Relaxed structures: Pm-3n Nb3Ge(100) on I4/mmm ZrAl3(001)

5 cells of Nb3Ge(100) on 8 of ZrAl3(001), with [02-1] along [1-10]; the film is strained by −1.6% and −1.6% in the plane and +1.4% along its normal. The learned potential PET-MAD placed the film on the substrate, for up to three pairs of terminations. DFT then relaxed up to 6 Å on each side of the interface, with the rest of the substrate held and the rest of the film rigid, and the same atoms of each slab alone.

The interface (96 Al, 25 Ge, 75 Nb and 32 Zr atoms), relaxed in r2SCAN+rVV10:
228
Lattice="7.988 7.988 0 -7.988 7.988 0 0 0 40.96" pbc="T T F"
Al 1.994 1.998 6.515
Al -2 5.992 6.515
Al 1.994 5.992 6.515
Al 5.988 5.992 6.515
Al -2 9.986 6.515
Al 1.994 9.986 6.515
Al 5.988 9.986 6.515
Al 1.994 13.98 6.515
Zr -0.002 3.992 6.687
Zr 3.992 3.992 6.687
Zr -3.995 7.986 6.687
Zr -0.002 7.986 6.687
Zr 3.992 7.986 6.687
Zr 7.986 7.986 6.687
Zr -0.002 11.98 6.687
Zr 3.992 11.98 6.687
Al 0 1.996 8.641
Al -1.996 3.995 8.641
Al 1.998 3.995 8.641
Al -3.994 5.99 8.641
Al 0 5.99 8.641
Al 3.994 5.99 8.641
Al -5.99 7.989 8.641
Al -1.996 7.989 8.641
Al 1.998 7.989 8.641
Al 5.992 7.989 8.641
Al -3.994 9.984 8.641
Al 0 9.984 8.641
Al 3.994 9.984 8.641
Al -1.996 11.983 8.641
Al 1.998 11.982 8.641
Al 0 13.978 8.641
Zr -3.99 3.992 10.658
Zr 0.004 3.992 10.658
Zr -7.984 7.986 10.658
Zr -3.99 7.986 10.658
Zr 0.004 7.986 10.658
Zr 3.998 7.986 10.658
Zr -3.99 11.98 10.658
Zr 0.004 11.98 10.658
Al -1.994 1.995 10.827
Al -5.988 5.989 10.827
Al -1.994 5.989 10.827
Al 2 5.989 10.827
Al -5.988 9.983 10.827
Al -1.994 9.983 10.827
Al 2 9.983 10.827
Al -1.994 13.977 10.827
Al 0 1.997 12.917
Al -1.997 3.994 12.917
Al 1.997 3.994 12.917
Al -3.994 5.991 12.917
Al 0 5.991 12.917
Al 3.994 5.991 12.917
Al -5.991 7.988 12.917
Al -1.997 7.988 12.917
Al 1.997 7.988 12.917
Al 5.991 7.988 12.917
Al -3.994 9.985 12.917
Al 0 9.985 12.917
Al 3.994 9.985 12.917
Al -1.997 11.982 12.917
Al 1.997 11.982 12.917
Al 0 13.979 12.917
Al 0 0 15.058
Al -3.994 3.994 15.058
Al 0 3.994 15.058
Al 3.994 3.994 15.058
Al -3.994 7.988 15.058
Al 0 7.988 15.058
Al 3.994 7.988 15.058
Al 0 11.982 15.058
Zr -1.997 1.997 15.17
Zr 1.997 1.997 15.17
Zr -5.991 5.991 15.17
Zr -1.997 5.991 15.17
Zr 1.997 5.991 15.17
Zr 5.991 5.991 15.17
Zr -1.997 9.985 15.17
Zr 1.997 9.985 15.17
Al 2.035 3.948 17.125
Al 4.073 5.952 17.15
Al 1.96 8.034 17.124
Al 0.005 1.946 17.21
Al -2.112 4.025 17.226
Al -0.079 6.029 17.153
Al 6.11 7.956 17.222
Al 3.991 10.039 17.21
Al -4.062 5.99 17.296
Al -6.014 7.931 17.272
Al -2.019 8.029 17.279
Al -3.939 9.976 17.277
Al -0.054 9.994 17.278
Al -1.973 11.94 17.278
Al 2.019 12.04 17.272
Al 0.068 13.98 17.294
Al -0.095 3.993 18.945
Zr 2 5.992 18.942
Al 4.093 7.991 18.934
Zr -1.992 1.994 19.233
Al -4.065 7.931 19.155
Al 0.073 12.043 19.156
Al 4.017 4.031 19.308
Al -0.017 7.946 19.312
Zr -6.001 9.97 19.263
Zr 2.006 10 19.26
Zr -2.036 5.989 19.358
Zr -1.961 13.981 19.35
Al -3.983 4.01 19.78
Zr -1.991 9.985 19.83
Al 0.001 15.943 19.776
Zr -5.978 5.982 20.743
Al 1.616 4.164 20.752
Al 2.407 7.821 20.752
Al -1.2 4.218 21.588
Al 5.226 7.759 21.585
Al 0.418 9.311 21.732
Al -4.386 10.646 21.727
Al -1.533 7.309 21.908
Al -3.94 7.982 21.865
Al -0.02 11.969 21.872
Al -2.427 12.642 21.9
Al -0.779 1.6 21.965
Al 3.279 5.722 22.022
Al 0.758 6.256 22.032
Al -6.41 8.696 21.977
Al 4.807 10.371 21.973
Al 2.447 11.255 21.98
Nb -3.566 5.239 22.599
Nb -0.397 14.714 22.594
Nb -1.984 9.977 22.845
Nb 1.178 3.499 23.049
Nb 2.848 8.465 23.054
Nb -5.551 7.117 24.122
Nb 1.591 12.836 24.128
Nb 0.025 7.991 24.237
Nb -3.985 11.964 24.235
Nb -1.589 3.196 24.288
Nb -0.79 5.554 24.287
Nb 4.819 6.411 24.286
Nb 5.618 8.769 24.289
Nb -4.771 9.546 24.315
Nb 0.812 10.409 24.318
Ge 0.414 1.145 24.424
Ge -2.762 7.586 24.366
Ge 3.614 10.821 24.426
Ge -1.198 12.368 24.366
Ge 2.015 5.983 24.465
Nb -3.588 5.203 25.433
Nb -0.37 14.751 25.432
Nb -1.98 9.978 25.498
Nb 1.214 3.58 25.573
Nb 2.816 8.386 25.576
Ge -5.973 5.983 26.819
Nb -0.766 1.598 26.893
Ge -1.201 4.385 26.873
Nb 3.214 5.566 26.89
Nb 0.815 6.399 26.89
Nb -1.599 7.158 26.854
Ge 5.231 7.581 26.872
Nb -3.962 7.976 26.858
Nb -6.384 8.735 26.875
Ge 0.41 9.182 26.871
Nb 4.796 10.368 26.894
Ge -4.368 10.772 26.87
Nb 2.425 11.219 26.877
Nb 0.003 11.978 26.858
Nb -2.359 12.796 26.855
Nb -3.586 5.185 28.146
Nb -0.371 14.768 28.145
Nb 1.218 3.571 28.196
Nb 2.813 8.393 28.197
Nb -1.979 9.976 28.176
Ge 0.416 1.187 29.46
Nb -1.579 3.193 29.462
Nb -0.78 5.58 29.463
Ge 2.014 5.98 29.46
Nb 4.811 6.388 29.462
Nb -5.573 7.177 29.463
Ge -2.779 7.578 29.46
Nb 0.019 7.986 29.462
Nb 5.611 8.775 29.463
Nb -4.774 9.584 29.462
Nb 0.818 10.372 29.463
Ge 3.611 10.773 29.46
Nb -3.975 11.97 29.463
Ge -1.181 12.371 29.46
Nb 1.616 12.779 29.462
Nb 1.215 3.585 30.78
Nb -3.578 5.183 30.78
Nb 2.812 8.378 30.78
Nb -1.98 9.976 30.78
Nb -0.383 14.769 30.78
Nb -0.779 1.588 32.039
Ge -1.183 4.385 31.986
Nb 3.211 5.584 32.042
Ge -5.976 5.982 31.986
Nb 0.819 6.381 32.039
Nb -1.581 7.182 32.042
Ge 5.207 7.58 31.986
Nb -3.974 7.979 32.039
Nb -6.374 8.779 32.042
Ge 0.414 9.178 31.986
Nb 4.809 10.377 32.042
Ge -4.378 10.775 31.986
Nb 2.416 11.174 32.039
Nb 0.016 11.975 32.042
Nb -2.377 12.772 32.039
Nb 1.217 3.586 33.48
Nb -3.575 5.184 33.48
Nb 2.815 8.379 33.48
Nb -1.978 9.976 33.48
Nb -0.38 14.769 33.48
Ge 0.417 1.19 34.486
Nb -1.566 3.232 34.506
Nb -0.795 5.546 34.5
Ge 2.014 5.983 34.486
Nb 4.824 6.427 34.506
Nb -5.588 7.144 34.5
Ge -2.778 7.58 34.486
Nb 0.031 8.024 34.506
Nb 5.596 8.742 34.5
Nb -4.762 9.622 34.506
Nb 0.803 10.339 34.5
Ge 3.612 10.775 34.486
Nb -3.99 11.937 34.5
Ge -1.181 12.373 34.486
Nb 1.629 12.817 34.506

The strained slab of Pm-3n Nb3Ge(100) alone (25 Ge and 75 Nb atoms), relaxed in r2SCAN+rVV10:
100
Lattice="7.988 7.988 0 -7.988 7.988 0 0 0 25.6" pbc="T T F"
Nb 1.216 3.587 7.088
Nb -3.576 5.185 7.089
Nb 2.811 8.38 7.088
Nb -1.975 9.977 7.089
Nb -0.376 14.77 7.088
Ge 0.42 1.191 8.292
Ge 2.017 5.983 8.292
Ge -2.775 7.581 8.292
Ge 3.615 10.776 8.292
Ge -1.178 12.374 8.292
Nb -1.573 3.226 8.374
Nb -0.783 5.545 8.374
Nb 4.818 6.422 8.374
Nb -5.575 7.144 8.375
Nb 0.025 8.019 8.374
Nb 5.608 8.74 8.374
Nb -4.767 9.617 8.373
Nb 0.815 10.339 8.374
Nb -3.978 11.936 8.375
Nb 1.623 12.812 8.373
Nb 1.22 3.587 9.527
Nb -3.573 5.184 9.527
Nb 2.818 8.379 9.527
Nb -1.977 9.977 9.527
Nb -0.379 14.77 9.527
Nb -0.767 1.608 10.876
Ge -1.177 4.386 10.925
Nb 3.205 5.566 10.877
Ge -5.97 5.983 10.925
Nb 0.83 6.401 10.876
Nb -1.588 7.164 10.877
Ge 5.213 7.581 10.925
Nb -3.962 7.998 10.877
Nb -6.38 8.761 10.877
Ge 0.42 9.179 10.925
Nb 4.803 10.359 10.877
Ge -4.373 10.776 10.925
Nb 2.428 11.194 10.876
Nb 0.01 11.957 10.877
Nb -2.365 12.791 10.877
Nb 1.218 3.587 12.197
Nb -3.574 5.184 12.197
Nb 2.816 8.38 12.197
Nb -1.977 9.977 12.197
Nb -0.379 14.77 12.197
Ge 0.419 1.188 13.479
Nb -1.576 3.194 13.48
Nb -0.777 5.58 13.482
Ge 2.017 5.981 13.479
Nb 4.815 6.389 13.48
Nb -5.569 7.178 13.482
Ge -2.776 7.578 13.479
Nb 0.022 7.986 13.48
Nb 5.614 8.775 13.482
Nb -4.771 9.584 13.48
Nb 0.821 10.373 13.482
Ge 3.615 10.773 13.479
Nb -3.972 11.97 13.482
Ge -1.178 12.371 13.479
Nb 1.62 12.779 13.48
Nb 1.218 3.586 14.799
Nb -3.575 5.183 14.799
Nb 2.816 8.379 14.799
Nb -1.977 9.976 14.799
Nb -0.38 14.769 14.799
Ge -1.18 4.385 16.005
Ge -5.973 5.983 16.005
Ge 5.21 7.58 16.005
Ge 0.418 9.178 16.005
Ge -4.375 10.776 16.005
Nb -0.776 1.589 16.058
Nb 3.214 5.585 16.061
Nb 0.822 6.382 16.058
Nb -1.578 7.182 16.061
Nb -3.971 7.979 16.058
Nb -6.371 8.78 16.061
Nb 4.812 10.377 16.061
Nb 2.419 11.174 16.058
Nb 0.019 11.975 16.061
Nb -2.374 12.772 16.058
Nb 1.221 3.587 17.499
Nb -3.572 5.184 17.499
Nb 2.818 8.379 17.499
Nb -1.975 9.977 17.499
Nb -0.377 14.77 17.499
Ge 0.42 1.19 18.505
Nb -1.563 3.232 18.525
Nb -0.792 5.547 18.519
Ge 2.018 5.983 18.505
Nb 4.827 6.427 18.525
Nb -5.584 7.145 18.519
Ge -2.775 7.581 18.505
Nb 0.034 8.025 18.525
Nb 5.599 8.742 18.519
Nb -4.758 9.623 18.525
Nb 0.806 10.34 18.519
Ge 3.615 10.776 18.505
Nb -3.987 11.937 18.519
Ge -1.177 12.373 18.505
Nb 1.632 12.818 18.525

The interface (96 Al, 25 Ge, 75 Nb and 32 Zr atoms), relaxed in r2SCAN+rVV10:
228
Lattice="7.988 7.988 0 -7.988 7.988 0 0 0 43.2" pbc="T T F"
Al 1.994 1.998 7.257
Al -2 5.992 7.257
Al 1.994 5.992 7.257
Al 5.988 5.992 7.257
Al -2 9.986 7.257
Al 1.994 9.986 7.257
Al 5.988 9.986 7.257
Al 1.994 13.98 7.257
Zr -0.002 3.992 7.429
Zr 3.992 3.992 7.429
Zr -3.995 7.986 7.429
Zr -0.002 7.986 7.429
Zr 3.992 7.986 7.429
Zr 7.986 7.986 7.429
Zr -0.002 11.98 7.429
Zr 3.992 11.98 7.429
Al 0 1.996 9.384
Al -1.996 3.995 9.384
Al 1.998 3.995 9.384
Al -3.994 5.99 9.384
Al 0 5.99 9.384
Al 3.994 5.99 9.384
Al -5.99 7.989 9.384
Al -1.996 7.989 9.384
Al 1.998 7.989 9.384
Al 5.992 7.989 9.384
Al -3.994 9.984 9.384
Al 0 9.984 9.384
Al 3.994 9.984 9.384
Al -1.996 11.983 9.384
Al 1.998 11.982 9.384
Al 0 13.978 9.384
Zr -3.99 3.992 11.4
Zr 0.004 3.992 11.4
Zr -7.984 7.986 11.4
Zr -3.99 7.986 11.4
Zr 0.004 7.986 11.4
Zr 3.998 7.986 11.4
Zr -3.99 11.98 11.4
Zr 0.004 11.98 11.4
Al -1.994 1.995 11.569
Al -5.988 5.989 11.569
Al -1.994 5.989 11.569
Al 2 5.989 11.569
Al -5.988 9.983 11.569
Al -1.994 9.983 11.569
Al 2 9.983 11.569
Al -1.994 13.977 11.569
Al 0 1.997 13.659
Al -1.997 3.994 13.659
Al 1.997 3.994 13.659
Al -3.994 5.991 13.659
Al 0 5.991 13.659
Al 3.994 5.991 13.659
Al -5.991 7.988 13.659
Al -1.997 7.988 13.659
Al 1.997 7.988 13.659
Al 5.991 7.988 13.659
Al -3.994 9.985 13.659
Al 0 9.985 13.659
Al 3.994 9.985 13.659
Al -1.997 11.982 13.659
Al 1.997 11.982 13.659
Al 0 13.979 13.659
Al 0 0 15.8
Al -3.994 3.994 15.8
Al 0 3.994 15.8
Al 3.994 3.994 15.8
Al -3.994 7.988 15.8
Al 0 7.988 15.8
Al 3.994 7.988 15.8
Al 0 11.982 15.8
Zr -1.997 1.997 15.912
Zr 1.997 1.997 15.912
Zr -5.991 5.991 15.912
Zr -1.997 5.991 15.912
Zr 1.997 5.991 15.912
Zr 5.991 5.991 15.912
Zr -1.997 9.985 15.912
Zr 1.997 9.985 15.912
Al 0 1.99 17.94
Al -1.987 3.995 17.948
Al 1.985 3.993 17.947
Al -0.001 5.998 17.941
Al 3.996 5.97 17.943
Al 2.004 7.984 17.943
Al 5.983 7.991 17.942
Al 3.991 10.005 17.943
Al -4.003 5.973 17.954
Al -5.981 7.991 17.954
Al -2.008 7.984 17.954
Al -3.986 10.002 17.954
Al -0.007 9.982 17.961
Al -1.982 11.981 17.966
Al 1.981 11.981 17.966
Al 0.005 13.981 17.96
Al 0.009 0.037 19.995
Zr -2.003 2.012 19.987
Zr 2.002 2.042 20.018
Al -0.001 3.994 20.015
Zr -2.005 5.945 20.019
Zr 2.002 5.975 19.989
Zr 6.003 6.031 20.012
Al -3.996 7.987 19.994
Al -0.012 7.95 20.003
Al 3.994 7.987 20.015
Zr 1.983 9.943 20.011
Zr -1.992 9.981 20.036
Zr 1.987 13.981 20.035
Al 4.005 4.013 20.05
Al -0.002 11.981 20.124
Al 3.98 11.962 20.057
Al -0.038 2.194 22.062
Al 0.034 5.795 22.055
Al 3.988 6.182 22.09
Al -1.744 7.939 22.113
Al -6.257 8.036 22.107
Al 1.806 7.996 22.145
Al 6.19 7.978 22.142
Al 4.002 9.795 22.082
Al 2.205 11.938 22.112
Al -2.214 12.022 22.108
Al -4.051 6.291 22.211
Al -3.952 9.683 22.212
Al 2.253 3.85 22.386
Al -2.257 4.144 22.407
Al -0.097 10.156 22.45
Al 0.091 13.804 22.464
Nb 1.999 5.998 24.137
Nb 5.969 9.957 24.14
Nb 0.415 1.042 24.487
Ge -0.009 3.979 24.496
Nb 4.37 5.039 24.493
Nb -0.441 6.908 24.49
Nb 3.594 10.904 24.495
Ge 6.374 7.089 24.636
Nb -2.839 7.588 24.567
Nb -5.171 8.355 24.568
Ge 1.586 8.857 24.637
Nb 1.163 11.627 24.582
Nb -1.186 12.307 24.585
Ge -4.827 5.593 24.685
Ge -3.184 10.351 24.687
Nb 3.982 7.974 25.428
Nb 2.363 3.166 25.543
Nb -2.386 4.789 25.544
Nb -0.809 9.592 25.597
Nb 0.783 14.34 25.598
Nb -0.415 2.804 26.982
Nb 0.391 5.15 26.982
Ge 3.168 5.591 26.996
Nb 1.181 7.584 27.005
Nb 6.782 8.359 27.005
Ge 4.796 10.352 26.996
Nb 5.947 5.997 27.056
Nb -4.392 6.745 27.092
Ge -1.61 7.17 27.081
Ge -6.403 8.774 27.081
Nb -3.621 9.198 27.092
Nb 2.016 9.947 27.056
Nb -2.813 11.556 27.099
Ge -0.012 11.965 27.12
Nb 2.789 12.375 27.099
Nb 3.982 7.972 28.227
Nb 2.374 3.189 28.261
Nb -2.398 4.766 28.261
Nb -0.804 9.564 28.304
Nb 0.779 14.368 28.304
Nb 0.393 1.183 29.615
Ge -0.013 3.979 29.616
Nb 4.375 5.174 29.617
Ge -4.805 5.576 29.616
Nb 1.99 5.975 29.615
Nb -0.418 6.772 29.617
Ge 6.378 7.174 29.616
Nb -2.802 7.573 29.615
Nb -5.21 8.37 29.617
Ge 1.585 8.772 29.616
Nb 5.973 9.967 29.617
Ge -3.208 10.369 29.616
Nb 3.588 10.768 29.615
Nb 1.18 11.565 29.617
Nb -1.205 12.366 29.615
Nb 2.384 3.178 30.93
Nb -2.408 4.776 30.93
Nb 3.982 7.971 30.93
Nb -0.811 9.569 30.93
Nb 0.787 14.362 30.93
Nb -0.417 2.782 32.227
Nb 0.385 5.179 32.227
Ge 3.177 5.576 32.153
Nb 5.974 5.977 32.227
Nb -4.408 6.776 32.227
Ge -1.616 7.173 32.153
Nb 1.181 7.575 32.227
Nb 6.775 8.374 32.227
Ge -6.408 8.771 32.153
Nb -3.612 9.172 32.227
Nb 1.982 9.972 32.227
Ge 4.775 10.368 32.153
Nb -2.811 11.569 32.227
Ge -0.018 11.966 32.153
Nb 2.779 12.368 32.227
Nb 2.381 3.181 33.597
Nb -2.412 4.779 33.597
Nb 3.979 7.974 33.597
Nb -0.814 9.572 33.597
Nb 0.784 14.364 33.597
Nb 0.431 1.169 34.754
Ge -0.017 3.981 34.787
Nb 4.33 5.194 34.758
Ge -4.81 5.579 34.787
Nb 2.028 5.962 34.754
Nb -0.463 6.792 34.758
Ge 6.373 7.176 34.787
Nb -2.764 7.559 34.754
Nb -5.256 8.389 34.758
Ge 1.58 8.774 34.787
Nb 5.927 9.987 34.758
Ge -3.212 10.371 34.787
Nb 3.626 10.755 34.754
Nb 1.134 11.585 34.758
Nb -1.167 12.352 34.754
Nb 2.374 3.183 36.029
Nb -2.419 4.78 36.029
Nb 3.971 7.975 36.029
Nb -0.822 9.573 36.029
Nb 0.776 14.366 36.029

The strained slab of Pm-3n Nb3Ge(100) alone (25 Ge and 75 Nb atoms), relaxed in r2SCAN+rVV10:
100
Lattice="7.988 7.988 0 -7.988 7.988 0 0 0 25.6" pbc="T T F"
Ge -0.017 3.972 7.015
Ge -4.81 5.57 7.015
Ge 6.373 7.167 7.015
Ge 1.581 8.765 7.014
Ge -3.212 10.363 7.015
Nb 0.436 1.166 7.085
Nb 4.323 5.181 7.085
Nb 2.034 5.958 7.085
Nb -0.47 6.778 7.086
Nb -2.759 7.556 7.085
Nb -5.262 8.376 7.085
Nb 5.92 9.974 7.085
Nb 3.631 10.751 7.085
Nb 1.128 11.571 7.085
Nb -1.161 12.349 7.085
Nb 2.379 3.173 8.059
Nb -2.413 4.771 8.059
Nb 3.977 7.966 8.059
Nb -0.816 9.564 8.059
Nb 0.782 14.357 8.059
Nb -0.429 2.789 9.542
Nb 0.395 5.155 9.542
Nb 5.962 5.984 9.542
Nb -4.398 6.753 9.542
Nb 1.169 7.582 9.542
Nb 6.785 8.35 9.542
Nb -3.624 9.179 9.542
Nb 1.993 9.948 9.542
Nb -2.8 11.546 9.542
Nb 2.766 12.374 9.542
Ge 3.178 5.569 9.594
Ge -1.614 7.167 9.594
Ge -6.407 8.765 9.594
Ge 4.776 10.362 9.594
Ge -0.017 11.96 9.594
Nb 2.379 3.173 10.807
Nb -2.414 4.771 10.807
Nb 3.977 7.966 10.807
Nb -0.816 9.564 10.807
Nb 0.782 14.356 10.807
Nb 0.388 1.177 12.111
Ge -0.017 3.973 12.113
Nb 4.37 5.168 12.113
Ge -4.81 5.571 12.113
Nb 1.986 5.97 12.111
Nb -0.422 6.766 12.113
Ge 6.373 7.168 12.113
Nb -2.807 7.567 12.111
Nb -5.215 8.364 12.113
Ge 1.58 8.766 12.113
Nb 5.968 9.961 12.113
Ge -3.212 10.363 12.113
Nb 3.583 10.762 12.111
Nb 1.175 11.559 12.113
Nb -1.209 12.36 12.111
Nb 2.38 3.173 13.426
Nb -2.413 4.77 13.426
Nb 3.977 7.965 13.426
Nb -0.816 9.563 13.426
Nb 0.782 14.356 13.426
Ge 3.173 5.57 14.649
Ge -1.62 7.168 14.649
Ge -6.413 8.765 14.649
Ge 4.77 10.363 14.649
Ge -0.023 11.96 14.649
Nb -0.421 2.776 14.723
Nb 0.38 5.173 14.724
Nb 5.969 5.971 14.723
Nb -4.413 6.771 14.724
Nb 1.176 7.569 14.723
Nb 6.77 8.368 14.724
Nb -3.616 9.167 14.723
Nb 1.978 9.966 14.724
Nb -2.815 11.563 14.724
Nb 2.774 12.362 14.723
Nb 2.376 3.175 16.093
Nb -2.416 4.773 16.093
Nb 3.974 7.968 16.093
Nb -0.819 9.566 16.093
Nb 0.779 14.358 16.093
Nb 0.426 1.163 17.25
Ge -0.022 3.975 17.284
Nb 4.325 5.189 17.255
Ge -4.815 5.573 17.284
Nb 2.024 5.956 17.25
Nb -0.468 6.786 17.255
Ge 6.369 7.17 17.284
Nb -2.769 7.554 17.25
Nb -5.261 8.384 17.255
Ge 1.576 8.768 17.284
Nb 5.923 9.981 17.255
Ge -3.217 10.366 17.284
Nb 3.621 10.749 17.25
Nb 1.13 11.579 17.255
Nb -1.171 12.346 17.25
Nb 2.369 3.177 18.526
Nb -2.424 4.774 18.526
Nb 3.967 7.97 18.526
Nb -0.826 9.567 18.526
Nb 0.771 14.36 18.526

The interface (96 Al, 25 Ge, 75 Nb and 32 Zr atoms), relaxed in r2SCAN+rVV10:
228
Lattice="7.988 7.988 0 -7.988 7.988 0 0 0 43.2" pbc="T T F"
Al -0.006 1.996 7.22
Al -2 3.993 7.221
Al 1.994 3.993 7.221
Al -4 5.99 7.22
Al -0.006 5.99 7.22
Al 3.988 5.99 7.22
Al -5.994 7.987 7.221
Al -2 7.987 7.221
Al 1.994 7.987 7.221
Al 5.988 7.987 7.221
Al -4 9.984 7.22
Al -0.006 9.984 7.22
Al 3.988 9.984 7.22
Al -2 11.981 7.221
Al 1.994 11.981 7.221
Al -0.006 13.978 7.22
Al -0.005 3.994 9.325
Al 3.989 3.994 9.325
Al -3.999 7.988 9.325
Al -0.005 7.988 9.325
Al 3.989 7.988 9.325
Al 7.983 7.988 9.325
Al -0.005 11.982 9.325
Al 3.989 11.982 9.325
Zr 1.993 1.996 9.421
Zr -2.001 5.99 9.421
Zr 1.993 5.99 9.421
Zr 5.987 5.99 9.421
Zr -2.001 9.984 9.421
Zr 1.993 9.984 9.421
Zr 5.987 9.984 9.421
Zr 1.993 13.978 9.421
Al -0.004 1.997 11.455
Al -2.001 3.994 11.454
Al 1.994 3.994 11.454
Al -3.998 5.991 11.455
Al -0.003 5.991 11.455
Al 3.99 5.99 11.455
Al -5.995 7.988 11.454
Al -2 7.988 11.454
Al 1.994 7.988 11.454
Al 5.987 7.988 11.454
Al -3.998 9.985 11.455
Al -0.003 9.985 11.455
Al 3.99 9.985 11.455
Al -2 11.982 11.454
Al 1.993 11.982 11.454
Al -0.004 13.978 11.455
Zr -1.997 1.997 13.473
Zr 1.997 1.997 13.473
Zr -5.991 5.991 13.473
Zr -1.997 5.991 13.473
Zr 1.997 5.991 13.473
Zr 5.991 5.991 13.473
Zr -1.997 9.985 13.473
Zr 1.997 9.985 13.473
Al 0 0 13.585
Al -3.994 3.994 13.585
Al 0 3.994 13.585
Al 3.994 3.994 13.585
Al -3.994 7.988 13.585
Al 0 7.988 13.585
Al 3.994 7.988 13.585
Al 0 11.982 13.585
Al 0 1.997 15.727
Al -1.997 3.994 15.727
Al 1.997 3.994 15.727
Al -3.994 5.991 15.727
Al 0 5.991 15.727
Al 3.994 5.991 15.727
Al -5.991 7.988 15.727
Al -1.997 7.988 15.727
Al 1.997 7.988 15.727
Al 5.991 7.988 15.727
Al -3.994 9.985 15.727
Al 0 9.985 15.727
Al 3.994 9.985 15.727
Al -1.997 11.982 15.727
Al 1.997 11.982 15.727
Al 0 13.979 15.727
Al -1.994 5.99 17.819
Al 1.995 9.992 17.829
Al 1.985 13.965 17.838
Al -1.987 2.006 17.854
Al 2.016 5.999 17.858
Al 5.975 5.983 17.897
Al -5.994 9.975 17.897
Al -2.01 9.972 17.852
Zr -4.001 11.971 17.942
Zr -3.993 3.992 17.974
Zr 0.022 4.001 17.968
Zr -4.01 7.978 17.955
Zr 0.007 7.986 17.991
Zr 4.007 8.003 17.954
Zr 7.977 7.977 17.965
Zr -0.023 11.976 17.967
Al 0 1.995 20.006
Al -1.948 4.005 19.998
Al -4.018 6.011 19.971
Al 0.04 5.966 20.015
Al 3.987 5.977 20.031
Al -6.03 7.947 20.003
Al -2.031 7.96 20.005
Al 2.064 7.998 20.006
Al 5.991 7.998 20.018
Al -3.999 9.972 20.044
Al -0.029 10.012 19.983
Al 4 9.973 20.03
Al -2.088 11.947 20.039
Al 1.965 11.978 20.014
Al -0.015 13.953 20.031
Al 2.064 4 20.05
Al 5.948 5.969 21.833
Al -5.997 9.937 21.821
Zr -3.956 4.08 21.9
Zr 0.049 8.042 21.889
Al -1.93 2.079 22.058
Zr 0.07 4.039 22.121
Al 2.081 6.062 22.058
Zr -4.078 7.831 22.102
Al -2.107 9.81 22.132
Zr -0.119 11.852 22.095
Zr 4.043 8.071 22.191
Al 1.866 13.852 22.239
Zr -0.019 15.945 22.157
Al -1.869 6.016 22.34
Al 2.002 10.059 22.384
Zr -4.007 11.908 22.534
Nb -1.357 8.115 24.404
Nb 2.624 12.13 24.443
Nb -2.846 3.292 24.457
Ge -3.32 6.14 24.547
Nb 1.105 7.324 24.451
Nb -6.043 9.757 24.468
Ge -1.699 11.115 24.545
Nb -2.102 13.849 24.483
Nb -0.498 2.486 24.598
Ge 1.526 4.496 24.573
Nb 3.516 6.478 24.61
Nb -3.66 9.15 24.628
Nb 0.311 13.132 24.648
Ge 3.104 9.305 24.676
Ge -0.087 15.795 24.818
Nb -0.901 5.333 25.536
Nb -5.637 7.01 25.511
Nb 0.671 10.146 25.453
Nb 5.466 8.566 25.588
Nb -4.078 11.801 25.666
Nb -3.695 4.99 27.012
Nb 1.878 5.747 27.047
Nb -2.877 7.349 27.038
Ge -0.108 7.763 27.036
Nb -2.08 9.796 27.029
Nb 0.313 0.988 27.134
Ge -1.71 2.984 27.088
Nb 1.083 3.406 27.082
Ge 4.712 6.181 27.115
Nb 2.671 8.175 27.076
Ge -4.906 9.368 27.114
Nb 3.496 10.54 27.067
Nb -1.275 12.148 27.081
Ge 1.514 12.532 27.095
Nb -0.493 14.565 27.125
Nb -0.906 5.372 28.293
Nb -5.684 6.963 28.292
Nb 5.491 8.576 28.317
Nb 0.697 10.145 28.274
Nb -4.091 11.765 28.334
Nb -0.504 2.576 29.639
Nb -2.888 3.377 29.637
Ge 1.499 4.575 29.638
Ge -3.294 6.173 29.638
Nb 3.502 6.572 29.637
Nb 1.094 7.369 29.639
Nb -1.291 8.169 29.637
Nb -3.699 8.966 29.639
Ge 3.097 9.368 29.638
Nb -6.083 9.767 29.637
Ge -1.696 10.966 29.638
Nb 2.692 12.161 29.639
Nb 0.307 12.962 29.637
Nb -2.101 13.759 29.639
Ge -0.099 15.759 29.638
Nb -0.897 5.372 30.952
Nb -5.69 6.97 30.952
Nb 5.493 8.568 30.952
Nb 0.701 10.165 30.952
Nb -4.092 11.763 30.952
Nb 0.298 0.983 32.249
Ge -1.702 2.977 32.175
Nb 1.095 3.379 32.249
Nb -3.698 4.976 32.249
Nb 1.896 5.775 32.249
Ge 4.689 6.172 32.175
Nb -2.897 7.373 32.249
Ge -0.104 7.77 32.175
Nb 2.693 8.171 32.249
Ge -4.897 9.367 32.175
Nb -2.1 9.769 32.249
Nb 3.494 10.568 32.249
Nb -1.299 12.166 32.249
Ge 1.494 12.563 32.175
Nb -0.503 14.562 32.249
Nb -0.9 5.375 33.618
Nb -5.693 6.973 33.618
Nb 5.49 8.57 33.618
Nb 0.698 10.168 33.618
Nb -4.095 11.766 33.618
Nb -0.549 2.596 34.78
Nb -2.851 3.363 34.776
Ge 1.494 4.577 34.809
Ge -3.299 6.175 34.809
Nb 3.54 6.558 34.776
Nb 1.048 7.388 34.78
Nb -1.253 8.156 34.776
Nb -3.744 8.986 34.78
Ge 3.092 9.37 34.809
Nb -6.046 9.754 34.776
Ge -1.701 10.968 34.809
Nb 2.646 12.181 34.78
Nb 0.345 12.949 34.776
Nb -2.147 13.779 34.78
Ge -0.103 15.761 34.809
Nb -0.908 5.377 36.051
Nb -5.7 6.974 36.051
Nb 5.483 8.572 36.051
Nb 0.69 10.17 36.051
Nb -4.103 11.767 36.051
